Relaxed structures from a DFT study of P on N's site at the threading mixed (a+c) dislocation in GaN (P63mc)

They can include metastable forms and reference structures, such as a clean host or a free molecule. Learned potentials proposed many of the starting structures, and made any amorphous part.

The defect in the dipole's cell (Ga336N335P), relaxed in r2SCAN:
672
Lattice="19.2073 -19.3712 2.4399 18.9034 19.3712 -3.2153 0 0 10.3674" pbc="T T T"
N 16.956 11.991 -1.869
N 21.706 9.217 -1.777
N 20.17 11.984 -1.76
N 23.335 11.998 -1.795
N 15.483 14.834 -1.817
N 18.732 14.764 -1.662
Ga 13.677 10.163 -1.55
N 21.923 14.762 -1.638
Ga 28.017 7.489 -1.495
Ga 26.442 10.175 -1.372
N 20.637 17.532 -1.434
N 17.466 17.56 -1.447
Ga 16.892 10.116 -1.276
Ga 15.341 12.941 -1.321
Ga 24.901 7.433 -1.201
Ga 23.295 10.162 -1.181
Ga 24.936 12.919 -1.187
Ga 26.583 4.723 -1.131
Ga 18.543 7.351 -1.141
Ga 21.751 7.391 -1.086
Ga 20.113 10.133 -1.15
Ga 18.575 12.895 -1.131
Ga 21.774 12.907 -1.091
Ga 17.159 15.691 -1.004
Ga 20.325 4.615 -0.911
Ga 23.492 4.653 -0.938
Ga 20.363 15.669 -0.94
Ga 28.6 1.977 -0.773
Ga 35.417 0.972 -0.65
Ga 25.431 1.926 -0.694
Ga 19.093 18.449 -0.717
Ga 19.135 1.824 -0.62
Ga 22.288 1.868 -0.629
Ga 32.391 1.172 -0.54
Ga 30.173 -0.303 -0.415
Ga 21.058 -0.926 -0.291
Ga 24.216 -0.888 -0.319
Ga 27.353 -0.825 -0.336
N 7.084 4.642 -0.279
N 32.611 4.813 -0.344
Ga 12.85 0.536 -0.124
Ga 34.191 3.79 -0.122
N 10.355 4.576 -0.11
N 8.863 7.397 -0.061
Ga 26.217 -3.637 0.029
Ga 9.885 0.839 0.032
Ga 3.583 0.918 0.049
Ga 6.739 0.911 0.039
N 31.328 -4.394 0.137
N 10.523 10.208 0.102
Ga 29.503 -3.529 0.246
N 12.118 7.325 0.222
Ga 16.795 -3.797 0.319
Ga 5.45 3.696 0.263
Ga 8.657 3.664 0.332
N 29.507 4.882 0.315
Ga 28.025 -6.375 0.362
N 13.716 4.409 0.405
N 27.974 7.494 0.446
N 13.72 10.181 0.422
Ga 7.212 6.47 0.455
Ga 11.927 3.574 0.56
Ga 31.12 3.956 0.552
Ga 10.428 6.413 0.642
N 15.326 7.284 0.592
N 26.398 10.194 0.573
N 15.374 12.965 0.647
Ga 31.276 -6.295 0.733
N 12.203 -4.765 0.725
N 24.882 7.425 0.744
N 16.914 10.123 0.689
Ga 15.4 -6.582 0.833
N 26.57 4.698 0.812
N 18.561 7.332 0.823
N 20.111 10.136 0.807
N 23.273 10.171 0.769
N 18.572 12.916 0.829
N 24.891 12.951 0.762
N 10.64 -7.424 0.883
N 17.123 4.505 0.929
Ga 29.607 6.642 0.934
N 21.753 7.378 0.868
Ga 12.08 9.205 0.868
N 21.748 12.93 0.862
N 33.492 -1.679 0.992
N 20.354 4.583 1.049
N 23.51 4.626 1.013
Ga 13.671 6.288 1.019
N 17.134 15.723 0.957
N 20.324 15.703 1.016
Ga 13.844 -9.256 1.073
Ga 28.012 9.291 1.068
Ga 13.693 12.055 1.073
N 7.546 -7.378 1.233
Ga 13.846 -4.059 1.186
Ga 33.123 -3.557 1.235
N 28.622 2.023 1.173
Ga 15.275 9.174 1.189
N 19.046 18.491 1.237
Ga 12.275 -6.578 1.334
N 9.224 -4.661 1.265
N 35.41 1.01 1.309
N 19.163 1.78 1.339
N 22.322 1.835 1.328
N 25.476 1.877 1.261
Ga 26.497 6.542 1.311
Ga 24.875 9.255 1.341
Ga 16.934 11.979 1.347
N 32.319 1.252 1.376
N 16.009 1.636 1.355
Ga 28.191 3.868 1.398
Ga 16.949 6.4 1.405
Ga 18.508 9.199 1.403
Ga 23.338 11.995 1.439
Ga 15.453 14.793 1.39
Ga 10.686 -9.225 1.501
N 6.159 -4.604 1.493
N 30.296 -0.554 1.499
Ga 20.186 6.452 1.549
Ga 23.366 6.484 1.519
Ga 21.714 9.227 1.454
Ga 20.157 11.977 1.467
N 11.202 -1.984 1.564
N 24.242 -0.926 1.637
N 27.368 -0.863 1.613
Ga 15.603 3.508 1.59
Ga 18.705 14.743 1.56
Ga 21.903 14.747 1.591
N 8.059 -1.848 1.682
N 14.765 -1.366 1.706
N 17.905 -1.058 1.726
N 21.082 -0.966 1.666
Ga 35.155 -0.864 1.73
Ga 18.805 3.652 1.747
Ga 25.127 3.739 1.68
Ga 9.161 -6.499 1.779
Ga 10.829 -3.821 1.849
N 4.899 -1.832 1.757
N 12.833 0.567 1.806
Ga 21.989 3.7 1.77
N 34.165 3.854 1.805
Ga 17.436 17.532 1.776
Ga 20.605 17.511 1.793
N 23.036 -3.713 1.949
Ga 32.114 -0.626 1.889
N 19.877 -3.75 2.024
N 26.245 -3.676 1.992
N 3.605 0.942 2.005
N 6.762 0.94 1.994
N 9.899 0.883 1.984
Ga 23.957 0.951 2.046
Ga 27.132 1.029 1.972
Ga 30.374 1.499 2.008
N 23.078 -14.723 2.123
Ga 7.766 -3.707 2.133
Ga 17.668 0.828 2.107
Ga 20.8 0.91 2.081
Ga 33.92 2.001 2.11
N 19.914 -14.716 2.188
N 21.626 -6.487 2.192
N 24.819 -6.46 2.175
N 29.517 -3.573 2.2
N 5.475 3.721 2.221
N 21.635 -11.977 2.27
N 24.831 -11.967 2.253
N 23.272 -9.224 2.263
N 26.488 -9.198 2.323
N 28.058 -6.404 2.327
N 16.773 -3.882 2.256
Ga 4.631 -3.691 2.252
Ga 14.654 0.575 2.252
N 8.688 3.7 2.295
N 16.804 -14.648 2.379
N 18.48 -11.963 2.432
N 20.096 -9.244 2.361
N 18.476 -6.536 2.375
Ga 19.556 -1.885 2.443
Ga 22.716 -1.84 2.387
Ga 25.876 -1.792 2.385
Ga 29.03 -1.682 2.363
Ga 12.881 -1.404 2.408
Ga 9.707 -1.003 2.386
N 31.056 3.687 2.431
N 7.235 6.489 2.415
Ga 19.641 -18.454 2.52
Ga 16.393 -2.036 2.535
Ga 3.352 -0.924 2.487
Ga 6.523 -0.93 2.45
N 11.961 3.597 2.519
N 16.939 -9.251 2.62
N 10.464 6.431 2.608
Ga 21.486 -15.682 2.722
N 15.334 -11.927 2.749
N 31.34 -6.293 2.71
Ga 21.494 -4.622 2.693
Ga 24.67 -4.585 2.671
Ga 11.565 1.699 2.716
Ga 2.059 1.848 2.732
Ga 8.388 1.818 2.726
Ga 5.22 1.851 2.711
Ga 18.353 -15.67 2.834
Ga 23.239 -7.371 2.847
N 15.341 -6.555 2.772
Ga 27.928 -4.504 2.799
Ga 32.64 4.644 2.819
N 12.116 9.199 2.841
Ga 20.065 -12.915 2.941
Ga 23.226 -12.906 2.853
Ga 21.698 -10.152 2.939
Ga 24.875 -10.125 2.914
Ga 26.442 -7.329 2.904
Ga 18.39 -4.683 2.861
Ga 7.103 4.615 2.943
N 29.559 6.515 2.867
Ga 28.084 -10.113 3.039
N 13.789 -9.231 3.013
Ga 20.09 -7.408 2.953
N 13.727 -3.776 3.004
N 13.733 6.299 2.997
N 27.971 9.237 3.008
N 13.716 12.068 3.047
Ga 18.553 -10.158 3.119
Ga 29.677 -7.274 3.142
Ga 10.361 4.532 3.102
Ga 16.937 -12.876 3.174
N 12.201 -11.881 3.208
Ga 16.969 -7.437 3.237
N 33.113 -3.535 3.197
Ga 8.851 7.381 3.156
N 15.305 9.173 3.161
N 12.214 -6.522 3.274
Ga 15.318 -4.719 3.33
N 28.107 3.773 3.346
N 26.444 6.495 3.254
N 24.849 9.236 3.287
Ga 10.488 10.195 3.314
N 16.955 11.994 3.315
Ga 15.413 -10.14 3.449
N 10.633 -9.198 3.442
Ga 31.346 -4.421 3.352
N 16.975 6.38 3.371
Ga 12.079 7.299 3.431
N 18.523 9.196 3.364
N 21.708 9.217 3.407
N 20.169 11.987 3.424
N 23.336 11.997 3.389
N 15.482 14.84 3.363
N 15.536 3.52 3.526
Ga 29.761 4.695 3.538
N 20.176 6.428 3.506
N 23.335 6.451 3.47
N 18.727 14.772 3.523
N 21.922 14.764 3.546
Ga 13.825 -12.796 3.613
N 25.067 3.683 3.627
Ga 13.755 4.418 3.642
Ga 13.676 10.164 3.633
Ga 13.84 -7.439 3.672
N 9.102 -6.459 3.722
N 35.111 -0.823 3.686
N 18.763 3.622 3.705
N 21.941 3.657 3.724
Ga 28.05 7.436 3.684
N 17.444 17.581 3.738
N 10.734 -3.737 3.785
N 32.1 -0.567 3.835
Ga 15.293 7.291 3.803
Ga 26.453 10.159 3.813
N 20.629 17.537 3.75
Ga 12.266 -10.096 3.871
N 27.045 0.96 3.924
N 30.239 1.324 3.931
Ga 16.893 10.117 3.907
Ga 15.341 12.942 3.863
Ga 12.35 -4.725 3.971
N 20.744 0.859 4.034
N 23.888 0.894 4.001
N 33.884 2.096 4.042
Ga 18.545 7.351 4.043
Ga 24.913 7.427 3.982
Ga 20.114 10.134 4.034
Ga 23.299 10.16 4.003
Ga 24.939 12.914 3.997
Ga 10.707 -7.41 4.129
N 7.699 -3.657 4.079
N 17.618 0.787 4.056
Ga 17.08 4.556 4.142
Ga 26.618 4.726 4.052
Ga 21.756 7.39 4.098
Ga 18.574 12.9 4.053
Ga 21.775 12.907 4.093
N 4.578 -3.651 4.203
Ga 33.477 -1.737 4.205
N 14.616 0.548 4.185
Ga 23.507 4.651 4.244
Ga 17.156 15.703 4.18
Ga 20.362 15.672 4.244
N 22.665 -1.893 4.342
N 25.832 -1.85 4.342
N 28.965 -1.774 4.328
N 12.825 -1.327 4.344
N 9.647 -0.951 4.345
Ga 28.539 2.097 4.317
Ga 20.331 4.615 4.273
N 19.505 -1.94 4.397
N 3.298 -0.882 4.441
N 6.463 -0.883 4.406
Ga 32.19 1.317 4.416
N 19.654 -18.425 4.477
Ga 7.572 -7.38 4.477
Ga 9.253 -4.689 4.51
N 16.39 -2.115 4.486
Ga 35.341 0.973 4.544
Ga 25.438 1.915 4.483
Ga 19.085 18.454 4.47
N 21.444 -4.663 4.645
N 24.642 -4.62 4.631
Ga 30.326 -0.533 4.605
Ga 15.985 1.711 4.578
Ga 19.135 1.823 4.563
Ga 22.29 1.868 4.554
N 21.503 -15.66 4.676
Ga 6.151 -4.621 4.729
N 11.501 1.783 4.675
N 2.003 1.888 4.686
N 5.172 1.892 4.666
N 8.347 1.866 4.682
N 18.356 -15.644 4.784
N 23.235 -12.889 4.808
N 23.22 -7.386 4.802
N 18.314 -4.741 4.806
N 27.917 -4.552 4.77
Ga 11.149 -2.072 4.798
N 32.546 4.761 4.781
N 20.059 -12.9 4.89
N 21.684 -10.149 4.89
N 24.882 -10.121 4.872
N 20.046 -7.428 4.9
N 26.448 -7.343 4.868
Ga 8.027 -1.883 4.909
Ga 14.735 -1.285 4.945
Ga 17.884 -0.998 4.948
Ga 21.057 -0.927 4.893
Ga 24.216 -0.887 4.865
Ga 27.356 -0.805 4.853
N 7.082 4.642 4.904
N 28.11 -10.112 5.005
Ga 4.868 -1.854 4.986
Ga 34.167 3.81 5.033
N 16.912 -12.86 5.115
N 18.518 -10.16 5.064
N 29.715 -7.288 5.117
Ga 12.85 0.536 5.06
N 10.354 4.576 5.073
N 8.862 7.398 5.123
Ga 18.123 -17.507 5.241
N 16.9 -7.472 5.18
Ga 23.01 -3.678 5.176
Ga 26.211 -3.635 5.211
Ga 9.883 0.84 5.216
Ga 3.572 0.919 5.234
Ga 6.734 0.912 5.223
N 15.201 -4.813 5.268
N 31.312 -4.388 5.309
Ga 19.862 -3.712 5.257
N 10.523 10.209 5.285
Ga 19.961 -14.753 5.424
Ga 23.111 -14.75 5.352
N 15.355 -10.166 5.391
Ga 21.623 -6.462 5.424
Ga 24.8 -6.432 5.402
Ga 29.475 -3.549 5.429
Ga 5.447 3.697 5.447
N 12.118 7.325 5.405
N 13.758 -12.859 5.544
Ga 21.662 -11.989 5.504
Ga 24.84 -11.976 5.479
Ga 23.276 -9.215 5.493
Ga 26.474 -9.192 5.545
Ga 28.021 -6.38 5.547
Ga 16.792 -3.801 5.504
Ga 8.655 3.664 5.516
N 29.697 4.675 5.51
Ga 16.865 -14.705 5.619
Ga 20.119 -9.238 5.598
N 13.764 -7.48 5.612
Ga 18.495 -6.511 5.616
N 13.715 4.409 5.589
Ga 7.211 6.47 5.639
N 28.009 7.432 5.619
N 13.721 10.18 5.605
Ga 18.526 -11.985 5.67
Ga 11.927 3.574 5.743
N 12.202 -10.141 5.811
Ga 10.428 6.413 5.825
N 15.326 7.284 5.775
N 26.415 10.171 5.756
N 15.375 12.966 5.83
Ga 16.981 -9.27 5.862
Ga 31.272 -6.292 5.911
N 12.201 -4.773 5.909
N 24.896 7.416 5.928
N 16.915 10.122 5.873
N 24.897 12.941 5.946
Ga 15.394 -11.984 5.997
Ga 15.397 -6.589 6.019
Ga 31.321 3.774 5.952
N 26.607 4.688 5.99
N 18.562 7.331 6.006
N 20.114 10.135 5.991
N 23.279 10.166 5.953
N 18.574 12.914 6.012
N 21.751 12.927 6.046
N 10.641 -7.439 6.068
N 17.125 4.505 6.113
Ga 29.643 6.527 6.051
N 21.758 7.376 6.052
Ga 12.08 9.205 6.052
N 17.138 15.721 6.139
N 33.48 -1.663 6.178
N 32.032 1.882 6.233
N 20.358 4.583 6.232
N 23.521 4.624 6.195
Ga 13.671 6.288 6.203
Ga 28.029 9.248 6.24
N 20.327 15.701 6.199
Ga 13.842 -9.273 6.256
N 28.548 1.98 6.262
Ga 13.696 12.051 6.258
N 7.549 -7.389 6.419
N 9.224 -4.666 6.45
Ga 13.844 -4.068 6.37
Ga 33.114 -3.578 6.403
N 25.463 1.875 6.442
Ga 15.276 9.173 6.373
N 19.053 18.49 6.422
Ga 12.279 -11.938 6.456
Ga 12.274 -6.586 6.518
N 35.293 1.046 6.509
N 16.009 1.635 6.539
N 19.163 1.78 6.522
N 22.319 1.835 6.511
Ga 26.511 6.529 6.499
Ga 24.881 9.248 6.523
Ga 16.936 11.978 6.532
N 30.333 -0.562 6.579
Ga 28.218 3.831 6.583
Ga 16.95 6.4 6.589
Ga 18.51 9.199 6.587
Ga 21.717 9.226 6.637
Ga 23.342 11.991 6.622
Ga 15.457 14.793 6.579
Ga 10.694 -9.244 6.686
N 6.159 -4.608 6.678
N 11.202 -1.987 6.748
Ga 20.188 6.452 6.732
Ga 23.372 6.482 6.701
Ga 20.159 11.975 6.65
Ga 18.709 14.739 6.743
N 21.084 -0.966 6.85
N 24.248 -0.924 6.821
N 27.389 -0.853 6.81
Ga 15.605 3.508 6.774
Ga 21.906 14.743 6.775
N 8.058 -1.85 6.866
N 4.896 -1.832 6.941
N 14.765 -1.365 6.891
N 17.905 -1.059 6.91
Ga 35.141 -0.843 6.933
Ga 30.236 1.327 6.906
Ga 18.807 3.653 6.93
Ga 25.14 3.74 6.859
Ga 9.164 -6.506 6.962
Ga 10.829 -3.825 7.032
N 12.832 0.566 6.99
Ga 21.995 3.701 6.953
N 34.119 3.923 6.998
Ga 17.447 17.523 6.963
Ga 20.611 17.508 6.977
N 23.037 -3.712 7.133
Ga 32.073 -0.816 7.135
N 18.055 -17.46 7.197
N 19.876 -3.751 7.208
N 26.245 -3.675 7.172
N 3.592 0.943 7.188
N 6.757 0.939 7.177
N 9.897 0.881 7.167
Ga 23.948 0.953 7.232
Ga 27.097 1.037 7.168
N 23.074 -14.723 7.307
Ga 7.766 -3.71 7.316
Ga 17.667 0.828 7.291
Ga 20.798 0.91 7.265
Ga 33.784 2.073 7.278
N 19.907 -14.719 7.373
N 24.83 -11.967 7.437
N 23.271 -9.224 7.447
N 21.625 -6.487 7.376
N 24.819 -6.459 7.359
N 16.772 -3.883 7.44
Ga 4.631 -3.692 7.436
N 29.508 -3.54 7.372
Ga 14.653 0.575 7.436
N 5.47 3.72 7.404
N 21.633 -11.978 7.454
N 20.095 -9.244 7.544
N 26.489 -9.195 7.507
N 28.062 -6.395 7.512
N 8.686 3.699 7.479
N 16.798 -14.647 7.563
N 18.478 -11.963 7.614
N 18.474 -6.538 7.558
Ga 19.557 -1.885 7.626
Ga 22.719 -1.84 7.571
Ga 25.881 -1.794 7.565
Ga 29.034 -1.669 7.591
Ga 12.881 -1.406 7.592
Ga 9.707 -1.005 7.569
Ga 6.522 -0.931 7.634
N 7.234 6.489 7.599
Ga 19.615 -18.453 7.706
Ga 16.393 -2.036 7.719
Ga 3.349 -0.924 7.671
N 11.96 3.596 7.702
N 16.934 -9.256 7.804
N 10.463 6.431 7.792
Ga 21.48 -15.682 7.906
N 15.329 -11.94 7.938
N 31.342 -6.293 7.891
Ga 21.494 -4.622 7.877
Ga 24.671 -4.584 7.856
Ga 11.564 1.698 7.9
Ga 2.043 1.849 7.914
Ga 8.386 1.817 7.909
Ga 5.214 1.851 7.894
N 31.031 3.932 7.909
Ga 18.342 -15.672 8.016
Ga 23.224 -12.906 8.037
Ga 23.239 -7.37 8.031
N 15.338 -6.559 7.957
Ga 18.389 -4.684 8.044
Ga 27.931 -4.494 7.987
N 29.52 6.609 7.993
N 12.116 9.198 8.024
Ga 20.063 -12.916 8.124
Ga 21.697 -10.152 8.123
Ga 24.876 -10.124 8.097
Ga 20.089 -7.408 8.137
Ga 26.444 -7.325 8.088
Ga 7.101 4.615 8.126
Ga 32.709 4.811 8.107
Ga 28.084 -10.112 8.223
N 13.781 -9.241 8.196
N 13.725 -3.779 8.186
N 13.732 6.298 8.181
N 27.959 9.268 8.183
N 13.718 12.064 8.23
Ga 18.552 -10.159 8.302
Ga 29.678 -7.273 8.327
Ga 10.36 4.531 8.286
Ga 8.851 7.38 8.339
N 15.305 9.171 8.345
Ga 16.938 -12.876 8.36
N 12.203 -11.899 8.39
Ga 16.966 -7.44 8.419
N 33.117 -3.537 8.365
N 26.436 6.505 8.445
N 12.211 -6.528 8.458
Ga 15.317 -4.721 8.514
N 28.046 3.759 8.509
N 18.522 9.195 8.548
N 24.845 9.241 8.47
Ga 10.489 10.195 8.497
Ga 15.407 -10.148 8.629
N 10.636 -9.211 8.626
Ga 31.38 -4.441 8.563
N 16.974 6.38 8.554
Ga 12.078 7.299 8.615
N 15.535 3.52 8.71
N 20.173 6.428 8.689
N 23.328 6.452 8.652
Ga 13.814 -12.843 8.753
P 30.745 2.43 8.848
N 25.039 3.683 8.805
Ga 13.754 4.418 8.825
Ga 29.536 4.893 8.775
Ga 13.837 -7.447 8.854
N 9.103 -6.465 8.905
N 35.125 -0.824 8.878
N 18.759 3.621 8.888
N 21.932 3.656 8.906
N 10.734 -3.74 8.968
N 32.076 -0.568 8.985
Ga 15.292 7.29 8.986
Ga 12.263 -10.117 9.057
N 27.037 0.966 9.123
Ga 12.349 -4.729 9.155
N 17.617 0.788 9.24
N 20.743 0.859 9.218
N 23.887 0.895 9.186
N 33.949 2.08 9.233
Ga 10.706 -7.421 9.311
N 7.7 -3.661 9.262
Ga 17.078 4.556 9.326
N 4.581 -3.656 9.387
Ga 33.48 -1.733 9.412
N 14.615 0.548 9.369
N 22.665 -1.893 9.525
N 25.826 -1.857 9.519
N 29.002 -1.759 9.536
N 12.826 -1.329 9.528
N 9.648 -0.953 9.529
N 19.505 -1.939 9.581
N 3.303 -0.884 9.625
N 6.466 -0.885 9.589
N 19.615 -18.418 9.662
Ga 7.58 -7.395 9.657
Ga 9.254 -4.694 9.693
N 16.391 -2.113 9.669
N 21.446 -4.662 9.829
N 24.645 -4.621 9.815
Ga 15.985 1.711 9.762
N 5.178 1.891 9.848
N 21.493 -15.659 9.86
Ga 6.155 -4.627 9.912
N 11.502 1.782 9.858
N 2.019 1.889 9.866
N 8.35 1.866 9.866
N 18.335 -15.635 9.965
N 23.234 -12.89 9.991
N 23.221 -7.386 9.985
N 18.316 -4.737 9.989
N 27.93 -4.543 9.957
Ga 11.15 -2.075 9.981
N 20.056 -12.899 10.074
N 21.685 -10.149 10.074
N 24.883 -10.121 10.055
N 20.048 -7.426 10.084
N 26.451 -7.341 10.051
Ga 8.029 -1.886 10.093
Ga 14.736 -1.285 10.127
Ga 17.884 -0.996 10.131
N 18.52 -10.154 10.247
N 28.11 -10.112 10.188
Ga 4.872 -1.857 10.17
N 16.91 -12.845 10.302
N 29.718 -7.288 10.3
Ga 18.078 -17.494 10.418
N 16.904 -7.462 10.362
Ga 19.864 -3.71 10.44
Ga 23.012 -3.678 10.36
Ga 23.107 -14.75 10.536
N 15.203 -4.806 10.451
Ga 19.952 -14.753 10.607
N 15.36 -10.137 10.57
Ga 21.626 -6.461 10.608
Ga 24.802 -6.433 10.585
N 13.751 -12.783 10.702
Ga 21.661 -11.989 10.687
Ga 24.839 -11.977 10.663
Ga 23.277 -9.215 10.677
Ga 26.475 -9.191 10.728
Ga 16.857 -14.69 10.806
Ga 20.122 -9.235 10.781
N 13.766 -7.467 10.794
Ga 18.498 -6.506 10.799
Ga 18.528 -11.979 10.855
N 12.2 -10.11 10.997
Ga 16.988 -9.257 11.045
Ga 15.402 -11.944 11.173
Ga 12.258 -11.9 11.636
N 18.1 -17.452 12.365
